Relaxed structures from a DFT study of the etch step (*O)2SiF(OH) + HF(g) + H2O(g) → (*O)SiF2(OH) + *OH + H2O(g) (HF breaking the Si-O back bond, with H2O as the proton's relay) on amorphous SiO2 with 4.1 OH per nm²

They can include metastable forms and reference structures, such as a clean host or a free molecule. Learned potentials proposed many of the starting structures, and made any amorphous part.

A slab (F2H14O60Si29), relaxed in r2SCAN+rVV10 with the first 34 atoms held:
105
Lattice="12.0481 0 0 -0.1842 12.0409 0 0 0 25" pbc="T T F"
H 6.495 8.504 6
H 1.397 2.37 6.221
H 5.891 4.253 6.189
H 11.44 11.547 6.235
O 0.269 11.591 6.618
O 0.771 2.226 6.933
O 8.161 3.645 7.092
H 10.633 4.226 7.212
Si 6.606 3.958 7.436
Si 6.571 8.685 7.449
Si 0.771 0.764 7.654
O 7.192 10.182 7.744
H 2.94 4.14 7.884
Si 9.444 3.98 8.027
O 5.941 2.668 8.148
O 7.549 7.546 8.092
O 5.076 8.57 8.086
O 2.237 0.405 8.21
O 6.488 5.182 8.481
O 9.145 0.083 8.704
O 11.695 0.874 8.784
O 9.067 5.368 8.81
O 3.884 10.753 8.875
O 9.703 2.679 8.951
Si 7.654 6.183 8.968
Si 7.948 10.878 9.001
Si 3.326 0.06 9.347
Si 10.2 1.178 9.301
Si 4.285 9.267 9.312
O 8.806 9.659 9.647
O 2.968 8.441 9.835
O 6.863 11.426 10.101
O 5.329 9.28 10.562
O 2.308 11.819 10.685
Si 3.017 4.287 9.324
O 3.023 5.884 9.451
O 4.472 1.163 9.661
Si 5.363 2.515 9.663
O 4.383 3.745 9.989
O 1.807 3.564 10.124
O 7.33 6.422 10.54
Si 2.856 7.015 10.559
O 6.543 2.643 10.775
O 10.346 1.096 10.903
O 1.404 6.778 11.245
Si 9.192 9.5 11.217
O 11.746 3.267 11.541
O 10.668 10.036 11.508
Si 1.315 3.288 11.646
O 4.133 7.029 11.573
O 9.02 7.978 11.705
Si 7.093 11.497 11.719
O 9.053 3.19 11.759
Si 10.46 2.366 11.913
Si 4.964 8.398 11.915
O 7.939 0.88 12.032
Si 7.612 2.456 11.978
Si 7.681 7.103 11.953
Si 1.998 0.27 12.138
O 8.154 10.358 12.099
O 1.965 1.903 12.211
O 0.316 11.797 12.359
O 6.408 7.969 12.508
O 1.747 4.556 12.594
Si 1.179 6.081 12.694
Si 11.392 10.615 12.831
O 5.859 11.333 12.76
O 3.987 9.237 12.883
O 8.037 6.08 13.159
O 11.708 6.034 13.281
O 2.722 11.579 13.262
O 10.721 1.858 13.412
O 0.157 9.335 13.404
O 7.099 2.838 13.466
O 1.903 7.156 13.69
O 10.362 11.281 13.899
Si 3.337 10.252 13.971
Si 1.095 8.418 14.351
Si 5.901 11.378 14.417
Si 10.262 0.746 14.496
Si 8.373 6.492 14.685
O 8.69 1.014 14.757
Si 7.361 1.947 14.824
H 7.625 8.77 14.819
O 6.163 0.857 14.936
Si 11.452 6.197 14.898
O 2.24 9.439 14.872
O 4.516 10.739 14.942
O 8.273 8.06 15.013
O 7.112 10.447 14.968
O 9.863 6.095 15.138
O 0.035 7.661 15.364
H 7.815 10.847 15.514
F 7.381 5.665 15.604
O 11.164 1.049 15.803
H 11.939 4.175 15.769
O 0.187 5.089 15.762
H 7.236 3.843 16.011
O 7.418 2.903 16.107
H 9.37 8.507 16.296
H 10.86 0.585 16.59
H 10.871 8.692 16.579
F 9.176 11.148 16.672
H 9.597 10.236 16.822
O 9.997 8.915 16.932

A slab (F2H14O60Si29), relaxed in r2SCAN+rVV10 with the first 34 atoms held:
105
Lattice="12.0481 0 0 -0.1842 12.0409 0 0 0 25" pbc="T T F"
H 6.495 8.504 6
H 1.397 2.37 6.221
H 5.891 4.253 6.189
H 11.44 11.547 6.235
O 0.269 11.591 6.618
O 0.771 2.226 6.933
O 8.161 3.645 7.092
H 10.633 4.226 7.212
Si 6.606 3.958 7.436
Si 6.571 8.685 7.449
Si 0.771 0.764 7.654
O 7.192 10.182 7.744
H 2.94 4.14 7.884
Si 9.444 3.98 8.027
O 5.941 2.668 8.148
O 7.549 7.546 8.092
O 5.076 8.57 8.086
O 2.237 0.405 8.21
O 6.488 5.182 8.481
O 9.145 0.083 8.704
O 11.695 0.874 8.784
O 9.067 5.368 8.81
O 3.884 10.753 8.875
O 9.703 2.679 8.951
Si 7.654 6.183 8.968
Si 7.948 10.878 9.001
Si 3.326 0.06 9.347
Si 10.2 1.178 9.301
Si 4.285 9.267 9.312
O 8.806 9.659 9.647
O 2.968 8.441 9.835
O 6.863 11.426 10.101
O 5.329 9.28 10.562
O 2.308 11.819 10.685
Si 3.015 4.296 9.331
O 3.024 5.892 9.462
O 4.474 1.161 9.657
Si 5.364 2.512 9.666
O 4.383 3.743 9.989
O 1.802 3.6 10.153
O 7.307 6.464 10.516
Si 2.856 7.021 10.573
O 6.537 2.612 10.793
O 10.344 1.091 10.901
Si 9.175 9.479 11.223
O 1.412 6.791 11.276
O 10.644 10.036 11.505
O 11.733 3.266 11.557
O 4.135 7.034 11.583
Si 1.301 3.314 11.671
Si 7.081 11.512 11.702
O 9.045 3.172 11.767
O 8.997 7.971 11.754
Si 10.455 2.353 11.923
Si 4.97 8.399 11.922
Si 7.609 2.44 12.001
Si 7.659 7.072 11.961
Si 2.002 0.29 12.136
O 7.965 0.864 12.055
O 8.119 10.342 12.112
O 1.968 1.924 12.212
O 0.311 11.827 12.343
O 6.409 7.958 12.525
O 1.693 4.579 12.641
Si 1.165 6.122 12.738
O 5.821 11.376 12.707
Si 11.41 10.622 12.803
O 3.996 9.259 12.876
O 7.979 5.913 13.023
O 11.687 6.14 13.307
O 0.234 9.368 13.328
O 2.736 11.608 13.26
O 10.728 1.812 13.409
O 7.092 2.798 13.492
O 1.912 7.185 13.73
O 10.353 11.249 13.88
H 7.72 10.147 13.994
Si 3.358 10.279 13.966
Si 1.126 8.482 14.356
Si 5.917 11.357 14.361
Si 10.269 0.712 14.5
F 9.332 4.27 14.462
Si 8.561 5.664 14.502
O 8.733 1.045 14.849
O 7.181 10.4 14.76
Si 7.362 1.933 14.872
Si 11.3 6.48 14.875
O 9.697 6.762 14.889
O 2.266 9.495 14.882
O 4.55 10.741 14.939
O 6.209 0.797 14.953
O 0.033 7.829 15.374
O 7.402 5.576 15.604
H 11.431 4.405 15.682
O 11.192 0.823 15.822
O 11.751 5.291 15.866
H 7.211 3.833 16.068
H 8.197 9.785 16.092
O 7.303 2.869 16.161
H 9.585 9.105 16.256
H 7.439 6.216 16.362
H 10.795 1.141 16.634
O 8.775 9.32 16.731
H 8.119 8.119 17.193
F 7.655 7.29 17.49

A slab (F2H14O60Si29), relaxed in r2SCAN+rVV10 with the first 34 atoms held:
105
Lattice="12.0481 0 0 -0.1842 12.0409 0 0 0 25" pbc="T T F"
H 6.495 8.504 6
H 1.397 2.37 6.221
H 5.891 4.253 6.189
H 11.44 11.547 6.235
O 0.269 11.591 6.618
O 0.771 2.226 6.933
O 8.161 3.645 7.092
H 10.633 4.226 7.212
Si 6.606 3.958 7.436
Si 6.571 8.685 7.449
Si 0.771 0.764 7.654
O 7.192 10.182 7.744
H 2.94 4.14 7.884
Si 9.444 3.98 8.027
O 5.941 2.668 8.148
O 7.549 7.546 8.092
O 5.076 8.57 8.086
O 2.237 0.405 8.21
O 6.488 5.182 8.481
O 9.145 0.083 8.704
O 11.695 0.874 8.784
O 9.067 5.368 8.81
O 3.884 10.753 8.875
O 9.703 2.679 8.951
Si 7.654 6.183 8.968
Si 7.948 10.878 9.001
Si 3.326 0.06 9.347
Si 10.2 1.178 9.301
Si 4.285 9.267 9.312
O 8.806 9.659 9.647
O 2.968 8.441 9.835
O 6.863 11.426 10.101
O 5.329 9.28 10.562
O 2.308 11.819 10.685
Si 3.016 4.299 9.33
O 3.016 5.894 9.463
O 4.469 1.164 9.66
Si 5.36 2.514 9.661
O 4.385 3.748 9.989
O 1.81 3.593 10.154
O 7.314 6.462 10.518
Si 2.854 7.022 10.577
O 6.538 2.615 10.78
O 10.348 1.098 10.901
Si 9.186 9.488 11.221
O 1.411 6.783 11.284
O 11.741 3.278 11.549
O 10.657 10.042 11.509
O 4.135 7.035 11.582
O 9.046 3.183 11.743
Si 1.308 3.316 11.672
O 9.01 7.975 11.741
Si 7.089 11.503 11.706
Si 10.457 2.37 11.91
Si 4.976 8.395 11.924
Si 7.614 2.446 11.978
Si 7.673 7.08 11.957
Si 2.004 0.287 12.137
O 7.956 0.869 12.061
O 8.144 10.355 12.109
O 1.973 1.924 12.223
O 0.317 11.823 12.367
O 6.416 7.951 12.521
O 1.718 4.573 12.646
O 5.836 11.351 12.713
Si 1.181 6.117 12.751
Si 11.398 10.627 12.822
O 4.002 9.259 12.877
O 8.016 5.925 13.019
O 2.752 11.619 13.261
O 10.719 1.838 13.397
O 11.717 6.104 13.356
O 0.205 9.368 13.364
O 7.092 2.824 13.466
O 1.925 7.197 13.726
O 10.331 11.274 13.881
Si 3.37 10.283 13.964
H 7.914 10.283 14.299
Si 1.13 8.486 14.363
Si 5.938 11.336 14.369
Si 10.28 0.74 14.494
F 9.293 4.207 14.491
Si 8.575 5.627 14.495
F 4.919 5.566 14.743
Si 7.352 1.938 14.829
O 6.185 0.82 14.894
O 8.747 1.112 14.867
Si 11.331 6.452 14.922
O 9.728 6.668 14.944
O 2.27 9.505 14.877
O 7.157 10.417 14.878
O 4.552 10.751 14.943
H 4.048 2.679 15.009
H 4.619 4.677 15.048
H 6.463 5.679 15.267
O 0.08 7.802 15.404
O 4.317 3.354 15.641
O 7.389 5.546 15.58
O 11.228 0.805 15.799
O 11.74 5.22 15.894
H 5.161 3.034 16.011
O 7.093 2.876 16.12
H 7.315 3.826 16.064
H 11.183 1.595 16.342
H 0.4 5.377 16.521

A slab (F2H14O60Si29), relaxed in r2SCAN+rVV10 with the first 34 atoms held:
105
Lattice="12.0481 0 0 -0.1842 12.0409 0 0 0 25" pbc="T T F"
H 6.495 8.504 6
H 1.397 2.37 6.221
H 5.891 4.253 6.189
H 11.44 11.547 6.235
O 0.269 11.591 6.618
O 0.771 2.226 6.933
O 8.161 3.645 7.092
H 10.633 4.226 7.212
Si 6.606 3.958 7.436
Si 6.571 8.685 7.449
Si 0.771 0.764 7.654
O 7.192 10.182 7.744
H 2.94 4.14 7.884
Si 9.444 3.98 8.027
O 5.941 2.668 8.148
O 7.549 7.546 8.092
O 5.076 8.57 8.086
O 2.237 0.405 8.21
O 6.488 5.182 8.481
O 9.145 0.083 8.704
O 11.695 0.874 8.784
O 9.067 5.368 8.81
O 3.884 10.753 8.875
O 9.703 2.679 8.951
Si 7.654 6.183 8.968
Si 7.948 10.878 9.001
Si 3.326 0.06 9.347
Si 10.2 1.178 9.301
Si 4.285 9.267 9.312
O 8.806 9.659 9.647
O 2.968 8.441 9.835
O 6.863 11.426 10.101
O 5.329 9.28 10.562
O 2.308 11.819 10.685
Si 3.015 4.296 9.331
O 3.025 5.893 9.462
O 4.474 1.161 9.658
Si 5.364 2.512 9.665
O 4.383 3.742 9.99
O 1.802 3.601 10.153
O 7.306 6.464 10.517
Si 2.856 7.021 10.573
O 6.537 2.612 10.793
O 10.344 1.091 10.902
Si 9.176 9.479 11.222
O 1.412 6.791 11.275
O 10.646 10.034 11.504
O 11.732 3.267 11.556
O 4.135 7.035 11.584
Si 1.3 3.314 11.671
Si 7.082 11.512 11.702
O 9.045 3.172 11.766
O 8.997 7.971 11.752
Si 10.454 2.353 11.923
Si 4.97 8.399 11.922
Si 7.608 2.441 12.001
Si 7.66 7.072 11.961
Si 2.002 0.291 12.135
O 7.965 0.864 12.056
O 8.121 10.342 12.112
O 1.967 1.924 12.212
O 0.31 11.827 12.343
O 6.409 7.958 12.525
O 1.69 4.579 12.642
Si 1.164 6.123 12.738
O 5.823 11.375 12.707
Si 11.411 10.621 12.802
O 3.997 9.259 12.877
O 7.981 5.914 13.023
O 11.685 6.144 13.305
O 0.236 9.369 13.329
O 2.735 11.607 13.26
O 10.727 1.813 13.41
O 7.092 2.8 13.492
O 1.912 7.185 13.729
O 10.352 11.248 13.878
H 7.723 10.145 14.002
Si 3.359 10.28 13.967
Si 1.127 8.483 14.356
Si 5.917 11.358 14.362
Si 10.268 0.709 14.498
F 9.332 4.269 14.463
Si 8.56 5.664 14.503
O 8.735 1.05 14.848
O 7.181 10.402 14.764
Si 7.362 1.935 14.872
Si 11.299 6.483 14.874
O 9.696 6.761 14.892
O 2.269 9.493 14.883
O 4.55 10.742 14.939
O 6.209 0.799 14.952
O 0.035 7.829 15.375
O 7.399 5.574 15.602
H 11.431 4.405 15.668
O 11.191 0.796 15.823
O 11.754 5.289 15.859
H 7.209 3.834 16.07
H 8.169 9.797 16.117
O 7.302 2.87 16.161
H 9.571 9.162 16.34
H 7.425 6.22 16.355
H 10.834 1.221 16.604
O 8.73 9.34 16.775
H 8.076 8.126 17.204
F 7.606 7.295 17.483

A slab (FH11O59Si29), relaxed in r2SCAN+rVV10 with the first 34 atoms held:
100
Lattice="12.0481 0 0 -0.1842 12.0409 0 0 0 25" pbc="T T F"
H 6.495 8.504 6
H 1.397 2.37 6.221
H 5.891 4.253 6.189
H 11.44 11.547 6.235
O 0.269 11.591 6.618
O 0.771 2.226 6.933
O 8.161 3.645 7.092
H 10.633 4.226 7.212
Si 6.606 3.958 7.436
Si 6.571 8.685 7.449
Si 0.771 0.764 7.654
O 7.192 10.182 7.744
H 2.94 4.14 7.884
Si 9.444 3.98 8.027
O 5.941 2.668 8.148
O 7.549 7.546 8.092
O 5.076 8.57 8.086
O 2.237 0.405 8.21
O 6.488 5.182 8.481
O 9.145 0.083 8.704
O 11.695 0.874 8.784
O 9.067 5.368 8.81
O 3.884 10.753 8.875
O 9.703 2.679 8.951
Si 7.654 6.183 8.968
Si 7.948 10.878 9.001
Si 3.326 0.06 9.347
Si 10.2 1.178 9.301
Si 4.285 9.267 9.312
O 8.806 9.659 9.647
O 2.968 8.441 9.835
O 6.863 11.426 10.101
O 5.329 9.28 10.562
O 2.308 11.819 10.685
Si 3.009 4.294 9.33
O 2.996 5.89 9.464
O 4.471 1.166 9.661
Si 5.365 2.518 9.671
O 4.384 3.752 9.985
O 1.806 3.58 10.152
O 7.325 6.42 10.537
Si 2.844 7.021 10.576
O 6.521 2.635 10.822
O 10.343 1.089 10.902
Si 9.206 9.481 11.213
O 1.406 6.791 11.292
O 10.697 9.99 11.487
O 11.732 3.264 11.553
O 4.135 7.027 11.574
Si 1.3 3.303 11.67
O 9.004 7.969 11.719
Si 7.108 11.49 11.705
O 9.045 3.182 11.766
Si 10.45 2.357 11.914
Si 4.956 8.402 11.909
O 7.947 0.868 12.046
Si 7.611 2.444 12.015
Si 7.655 7.098 11.957
Si 2.015 0.279 12.144
O 8.194 10.375 12.099
O 1.956 1.911 12.221
O 0.338 11.782 12.37
O 6.405 8.003 12.486
O 1.697 4.566 12.638
O 5.866 11.305 12.724
Si 1.175 6.109 12.754
O 3.961 9.252 12.849
Si 11.444 10.56 12.802
O 7.945 6.073 13.172
O 11.704 6.124 13.348
O 0.252 9.301 13.341
O 2.767 11.617 13.27
O 10.706 1.815 13.403
O 7.172 2.778 13.542
O 1.956 7.155 13.736
O 10.382 11.194 13.873
Si 3.367 10.27 13.96
Si 1.17 8.446 14.374
Si 5.95 11.282 14.376
Si 10.323 0.662 14.468
H 8.044 10.532 14.635
Si 8.214 6.512 14.716
O 8.763 0.902 14.812
O 6.233 0.741 14.927
Si 7.418 1.835 14.871
Si 11.253 6.535 14.871
O 9.729 7.049 14.85
O 2.284 9.49 14.888
O 7.143 10.287 14.877
O 4.577 10.671 14.935
H 7.117 8.469 15.146
O 7.157 7.519 15.351
O 0.13 7.773 15.424
F 8.109 5.186 15.58
O 11.273 0.746 15.77
O 11.442 5.216 15.793
H 7.519 3.65 16.146
O 7.386 2.7 16.215
H 11.294 1.566 16.267
H 11.497 5.345 16.742

A slab (F2H12O59Si29), relaxed in r2SCAN+rVV10 with the first 34 atoms held:
102
Lattice="12.0481 0 0 -0.1842 12.0409 0 0 0 25" pbc="T T F"
H 6.495 8.504 6
H 1.397 2.37 6.221
H 5.891 4.253 6.189
H 11.44 11.547 6.235
O 0.269 11.591 6.618
O 0.771 2.226 6.933
O 8.161 3.645 7.092
H 10.633 4.226 7.212
Si 6.606 3.958 7.436
Si 6.571 8.685 7.449
Si 0.771 0.764 7.654
O 7.192 10.182 7.744
H 2.94 4.14 7.884
Si 9.444 3.98 8.027
O 5.941 2.668 8.148
O 7.549 7.546 8.092
O 5.076 8.57 8.086
O 2.237 0.405 8.21
O 6.488 5.182 8.481
O 9.145 0.083 8.704
O 11.695 0.874 8.784
O 9.067 5.368 8.81
O 3.884 10.753 8.875
O 9.703 2.679 8.951
Si 7.654 6.183 8.968
Si 7.948 10.878 9.001
Si 3.326 0.06 9.347
Si 10.2 1.178 9.301
Si 4.285 9.267 9.312
O 8.806 9.659 9.647
O 2.968 8.441 9.835
O 6.863 11.426 10.101
O 5.329 9.28 10.562
O 2.308 11.819 10.685
Si 3.021 4.299 9.327
O 3 5.892 9.473
O 4.465 1.168 9.66
Si 5.356 2.516 9.656
O 4.393 3.758 9.987
O 1.824 3.568 10.14
O 7.277 6.468 10.504
Si 2.831 7.027 10.578
O 6.535 2.616 10.776
O 10.365 1.098 10.902
Si 9.163 9.458 11.232
O 1.376 6.795 11.27
O 11.75 3.297 11.522
O 4.102 7.042 11.597
O 10.635 10.007 11.554
O 9.061 3.2 11.667
Si 1.317 3.313 11.658
O 8.999 7.936 11.71
Si 7.096 11.503 11.712
Si 7.646 2.449 11.933
Si 10.468 2.395 11.875
Si 4.982 8.386 11.92
Si 7.676 7.037 11.966
Si 1.988 0.276 12.134
O 7.972 0.877 12.051
O 8.116 10.333 12.104
O 1.943 1.912 12.22
O 0.308 11.789 12.361
O 6.399 7.903 12.519
O 1.726 4.582 12.616
Si 1.165 6.118 12.735
O 5.844 11.419 12.742
Si 11.388 10.604 12.85
O 4.051 9.271 12.9
O 8.088 5.863 12.987
H 7.494 5.137 13.196
O 2.735 11.603 13.251
O 10.681 1.915 13.392
O 7.202 2.911 13.432
O 11.728 6.083 13.406
O 0.181 9.358 13.447
O 1.941 7.194 13.696
O 10.352 11.31 13.904
Si 3.38 10.291 13.963
Si 1.15 8.462 14.389
Si 5.897 11.489 14.391
Si 10.306 0.781 14.475
O 8.377 8.229 14.66
O 8.737 1.045 14.835
Si 7.423 2.03 14.809
H 7.798 9.002 14.806
O 6.191 0.98 14.889
O 2.305 9.482 14.879
O 4.542 10.83 14.941
Si 11.521 6.292 15.032
O 7.135 10.605 14.984
H 7.948 11.114 15.092
O 9.962 6.265 15.379
O 0.177 7.718 15.463
F 7.443 5.964 15.736
Si 8.607 7.052 15.706
O 11.242 0.896 15.783
O 0.143 5.055 15.842
H 7.372 3.978 15.946
O 7.482 3.029 16.06
H 11.28 1.735 16.248
H 1.044 5.152 16.153
F 8.652 7.593 17.186

A slab (F2H12O59Si29), relaxed in r2SCAN+rVV10 with the first 34 atoms held:
102
Lattice="12.0481 0 0 -0.1842 12.0409 0 0 0 25" pbc="T T F"
H 6.495 8.504 6
H 1.397 2.37 6.221
H 5.891 4.253 6.189
H 11.44 11.547 6.235
O 0.269 11.591 6.618
O 0.771 2.226 6.933
O 8.161 3.645 7.092
H 10.633 4.226 7.212
Si 6.606 3.958 7.436
Si 6.571 8.685 7.449
Si 0.771 0.764 7.654
O 7.192 10.182 7.744
H 2.94 4.14 7.884
Si 9.444 3.98 8.027
O 5.941 2.668 8.148
O 7.549 7.546 8.092
O 5.076 8.57 8.086
O 2.237 0.405 8.21
O 6.488 5.182 8.481
O 9.145 0.083 8.704
O 11.695 0.874 8.784
O 9.067 5.368 8.81
O 3.884 10.753 8.875
O 9.703 2.679 8.951
Si 7.654 6.183 8.968
Si 7.948 10.878 9.001
Si 3.326 0.06 9.347
Si 10.2 1.178 9.301
Si 4.285 9.267 9.312
O 8.806 9.659 9.647
O 2.968 8.441 9.835
O 6.863 11.426 10.101
O 5.329 9.28 10.562
O 2.308 11.819 10.685
Si 3.016 4.305 9.331
O 2.997 5.898 9.474
O 4.467 1.169 9.662
Si 5.359 2.52 9.662
O 4.39 3.76 9.984
O 1.82 3.595 10.162
O 7.279 6.482 10.501
Si 2.831 7.029 10.586
O 6.529 2.63 10.797
O 10.348 1.086 10.902
Si 9.175 9.458 11.227
O 1.383 6.8 11.289
O 11.731 3.283 11.513
O 10.661 9.979 11.527
O 4.111 7.04 11.594
O 9.057 3.188 11.714
Si 1.294 3.323 11.671
Si 7.101 11.506 11.701
O 8.981 7.95 11.753
Si 10.461 2.372 11.889
Si 4.971 8.395 11.919
Si 7.629 2.455 11.972
Si 7.649 7.047 11.967
Si 2 0.287 12.138
O 7.955 0.88 12.056
O 8.154 10.363 12.103
O 1.938 1.922 12.22
O 0.321 11.789 12.359
O 6.395 7.938 12.521
O 1.651 4.59 12.653
O 5.846 11.377 12.714
Si 1.14 6.142 12.762
Si 11.415 10.585 12.821
O 4.012 9.277 12.873
O 8.02 5.877 13.006
H 7.37 5.233 13.298
O 2.757 11.628 13.261
O 10.725 1.862 13.389
O 11.677 6.187 13.381
O 0.23 9.349 13.4
O 7.185 2.879 13.482
O 1.947 7.192 13.718
O 10.346 11.255 13.871
Si 3.392 10.301 13.961
Si 1.185 8.481 14.391
Si 5.938 11.404 14.362
Si 10.314 0.729 14.463
H 8.045 10.647 14.504
O 8.759 1.025 14.801
Si 7.417 1.956 14.836
O 6.216 0.877 14.885
Si 11.236 6.612 14.904
O 9.732 7.203 14.907
O 2.319 9.51 14.89
O 7.173 10.463 14.873
O 4.584 10.767 14.937
H 7.169 8.803 15.3
O 0.181 7.795 15.465
O 7.177 7.852 15.524
O 11.256 0.797 15.771
O 11.351 5.287 15.836
F 7.999 5.476 15.846
Si 8.46 6.998 15.875
H 7.566 3.802 16.113
O 7.376 2.86 16.152
H 11.271 1.605 16.286
H 11.495 5.428 16.774
F 8.97 7.207 17.357

A slab (F2H12O59Si29), relaxed in r2SCAN+rVV10 with the first 34 atoms held:
102
Lattice="12.0481 0 0 -0.1842 12.0409 0 0 0 25" pbc="T T F"
H 6.495 8.504 6
H 1.397 2.37 6.221
H 5.891 4.253 6.189
H 11.44 11.547 6.235
O 0.269 11.591 6.618
O 0.771 2.226 6.933
O 8.161 3.645 7.092
H 10.633 4.226 7.212
Si 6.606 3.958 7.436
Si 6.571 8.685 7.449
Si 0.771 0.764 7.654
O 7.192 10.182 7.744
H 2.94 4.14 7.884
Si 9.444 3.98 8.027
O 5.941 2.668 8.148
O 7.549 7.546 8.092
O 5.076 8.57 8.086
O 2.237 0.405 8.21
O 6.488 5.182 8.481
O 9.145 0.083 8.704
O 11.695 0.874 8.784
O 9.067 5.368 8.81
O 3.884 10.753 8.875
O 9.703 2.679 8.951
Si 7.654 6.183 8.968
Si 7.948 10.878 9.001
Si 3.326 0.06 9.347
Si 10.2 1.178 9.301
Si 4.285 9.267 9.312
O 8.806 9.659 9.647
O 2.968 8.441 9.835
O 6.863 11.426 10.101
O 5.329 9.28 10.562
O 2.308 11.819 10.685
Si 3.016 4.298 9.333
O 2.998 5.892 9.481
O 4.471 1.166 9.662
Si 5.365 2.517 9.665
O 4.389 3.752 9.986
O 1.815 3.584 10.156
O 7.277 6.496 10.496
Si 2.839 7.028 10.587
O 6.541 2.626 10.791
O 10.359 1.09 10.9
Si 9.178 9.47 11.223
O 1.392 6.801 11.297
O 11.738 3.276 11.541
O 10.661 9.999 11.507
O 4.118 7.043 11.597
Si 1.303 3.31 11.671
Si 7.101 11.522 11.701
O 9.064 3.187 11.759
O 8.993 7.965 11.759
Si 10.465 2.359 11.91
Si 4.981 8.395 11.923
O 7.989 0.88 12.024
Si 7.626 2.455 11.984
Si 7.659 7.049 11.957
Si 2.007 0.283 12.139
O 8.145 10.36 12.11
O 1.955 1.916 12.223
O 0.326 11.792 12.356
O 6.41 7.944 12.526
O 1.684 4.578 12.644
O 5.858 11.412 12.732
Si 1.156 6.119 12.757
Si 11.421 10.587 12.806
O 7.952 5.822 12.947
O 4.027 9.272 12.886
O 2.755 11.614 13.262
O 10.736 1.828 13.4
O 11.684 6.125 13.373
O 0.234 9.336 13.361
O 7.131 2.787 13.487
H 8.692 5.913 13.558
O 1.927 7.171 13.741
O 10.355 11.23 13.866
Si 3.386 10.291 13.969
H 7.892 10.336 14.153
Si 1.157 8.473 14.379
Si 5.947 11.374 14.384
Si 10.322 0.696 14.478
O 8.783 1.019 14.838
O 7.173 10.374 14.802
Si 7.434 1.929 14.852
Si 11.311 6.485 14.927
O 2.299 9.494 14.884
O 4.57 10.766 14.95
O 6.262 0.816 14.99
O 9.715 6.826 14.992
O 0.108 7.797 15.429
O 11.285 0.748 15.772
O 11.655 5.18 15.82
H 7.667 9.061 15.868
H 7.259 3.861 15.97
F 7.547 5.906 16.005
O 7.487 2.936 16.102
Si 8.678 6.991 16.236
H 11.286 1.543 16.309
O 8.102 8.439 16.482
H 11.603 5.269 16.775
F 9.452 6.546 17.538

A slab (F2H12O59Si29), relaxed in r2SCAN+rVV10 with the first 34 atoms held:
102
Lattice="12.0481 0 0 -0.1842 12.0409 0 0 0 25" pbc="T T F"
H 6.495 8.504 6
H 1.397 2.37 6.221
H 5.891 4.253 6.189
H 11.44 11.547 6.235
O 0.269 11.591 6.618
O 0.771 2.226 6.933
O 8.161 3.645 7.092
H 10.633 4.226 7.212
Si 6.606 3.958 7.436
Si 6.571 8.685 7.449
Si 0.771 0.764 7.654
O 7.192 10.182 7.744
H 2.94 4.14 7.884
Si 9.444 3.98 8.027
O 5.941 2.668 8.148
O 7.549 7.546 8.092
O 5.076 8.57 8.086
O 2.237 0.405 8.21
O 6.488 5.182 8.481
O 9.145 0.083 8.704
O 11.695 0.874 8.784
O 9.067 5.368 8.81
O 3.884 10.753 8.875
O 9.703 2.679 8.951
Si 7.654 6.183 8.968
Si 7.948 10.878 9.001
Si 3.326 0.06 9.347
Si 10.2 1.178 9.301
Si 4.285 9.267 9.312
O 8.806 9.659 9.647
O 2.968 8.441 9.835
O 6.863 11.426 10.101
O 5.329 9.28 10.562
O 2.308 11.819 10.685
Si 3.011 4.301 9.334
O 3.019 5.896 9.47
O 4.472 1.163 9.659
Si 5.362 2.514 9.667
O 4.382 3.745 9.99
O 1.801 3.611 10.163
O 7.293 6.437 10.524
Si 2.845 7.025 10.582
O 6.52 2.622 10.82
O 10.321 1.075 10.901
Si 9.204 9.454 11.211
O 1.401 6.796 11.283
O 11.707 3.258 11.524
O 10.698 9.952 11.49
O 4.131 7.039 11.588
Si 1.272 3.322 11.671
O 8.993 7.935 11.708
Si 7.106 11.459 11.714
O 9.037 3.155 11.795
Si 10.45 2.334 11.921
Si 7.635 7.097 11.95
Si 4.945 8.419 11.916
Si 7.603 2.417 12.011
Si 1.995 0.293 12.132
O 7.927 0.845 12.085
O 8.191 10.345 12.088
O 1.936 1.928 12.212
O 0.318 11.788 12.323
O 6.396 8.011 12.504
O 1.621 4.586 12.656
O 5.867 11.263 12.736
Si 1.132 6.147 12.755
Si 11.447 10.559 12.787
O 3.955 9.274 12.853
O 7.817 5.979 13.111
O 11.659 6.245 13.322
O 0.28 9.323 13.337
O 2.736 11.637 13.268
O 10.746 1.786 13.397
O 7.124 2.785 13.533
O 1.959 7.165 13.727
O 10.396 11.188 13.865
Si 3.355 10.3 13.959
H 5.813 4.3 14.099
Si 1.189 8.459 14.376
Si 5.963 11.262 14.392
Si 10.346 0.646 14.478
Si 7.183 5.943 14.592
O 9.692 7.531 14.64
O 5.832 5.071 14.68
Si 11.108 6.739 14.799
O 6.272 0.734 14.908
O 8.82 1.01 14.861
Si 7.438 1.841 14.873
H 9.699 8.458 14.897
H 7.074 9.405 14.897
O 2.296 9.502 14.897
O 7.186 10.361 14.936
O 4.549 10.723 14.937
F 6.831 7.366 15.18
O 0.149 7.8 15.428
F 8.237 5.326 15.597
O 10.978 5.441 15.74
O 11.313 0.704 15.77
H 10.098 5.225 16.057
O 7.428 2.761 16.188
H 6.814 3.497 16.242
H 11.284 1.48 16.332
